Relaxed point defects in ZrRe3N6 (P63/mcm)

Each is one defect in a periodic cell, named by the atoms that it adds and removes. Nearby atoms may have rearranged, and its site needn't be the most stable one. Unless it was free, the lattice is the bulk crystal's, which may come from another functional.

One N vacancy (N47Re24Zr8), relaxed in r2SCAN:
79
Lattice="-9.8789 0 0 4.9394 -8.5553 0 0 0 10.8677" pbc="T T T"
Zr -5.003 0 0.026
Zr -9.729 0 0.113
N -3.279 -5.708 1.426
N -8.219 -2.848 1.426
N 4.112 -7.154 1.452
N -0.834 -7.144 1.451
N 1.648 -5.682 1.45
N -5.787 -4.289 1.454
N -0.848 -4.266 1.454
N -3.292 -2.873 1.45
N -5.773 -1.411 1.451
N -0.828 -1.402 1.452
N -3.345 0 1.464
Re -4.129 -7.118 2.67
Re 0.819 -7.099 2.704
Re -1.631 -5.725 2.687
Re 3.295 -5.735 2.692
Re -4.14 -4.293 2.688
Re 0.8 -4.263 2.688
Re -6.57 -2.831 2.687
Re -1.644 -2.82 2.692
Re -4.12 -1.456 2.704
Re 0.81 -1.437 2.67
Re -6.613 0 2.734
Re -1.699 0 2.688
N 4.085 -7.163 3.932
N -3.255 -5.669 3.924
N 1.652 -5.673 3.93
N -5.785 -4.293 3.923
N -0.846 -4.262 3.923
N -8.194 -2.886 3.924
N -3.287 -2.882 3.93
N -0.855 -1.392 3.932
N -8.263 0 3.897
N -3.336 0 3.936
N -0.815 -7.101 3.956
N -5.755 -1.454 3.956
Zr -9.87 0 5.346
Zr -7.405 -4.269 5.404
Zr -2.465 -4.286 5.404
Zr -4.978 0 5.381
N -4.126 -7.155 6.896
N 0.824 -7.169 6.907
N -6.589 -5.691 6.901
N -1.645 -5.681 6.897
N -4.081 -4.274 6.897
N 0.859 -4.281 6.897
N -6.585 -2.874 6.897
N -1.65 -2.864 6.901
N -9.066 -1.401 6.896
N -4.115 -1.387 6.907
N -6.557 0 6.902
N -1.602 0 6.921
Re -5.757 -7.118 8.146
Re -0.824 -7.108 8.135
Re -3.295 -5.729 8.127
Re 1.644 -5.734 8.133
Re -5.729 -4.284 8.129
Re -0.789 -4.272 8.129
Re -8.235 -2.827 8.127
Re -3.295 -2.821 8.133
Re -5.763 -1.447 8.135
Re -0.818 -1.438 8.146
Re -8.209 0 8.126
Re -3.245 0 8.155
N -4.109 -7.153 9.365
N 0.816 -7.157 9.373
N -6.588 -5.684 9.367
N -1.649 -5.678 9.362
N -4.084 -4.278 9.36
N 0.856 -4.277 9.36
N -6.588 -2.878 9.362
N -1.649 -2.871 9.367
N -9.048 -1.402 9.365
N -4.123 -1.398 9.373
N -6.569 0 9.364
N -1.559 0 9.401
Zr -2.481 -4.28 10.858
Zr 2.458 -4.275 10.858
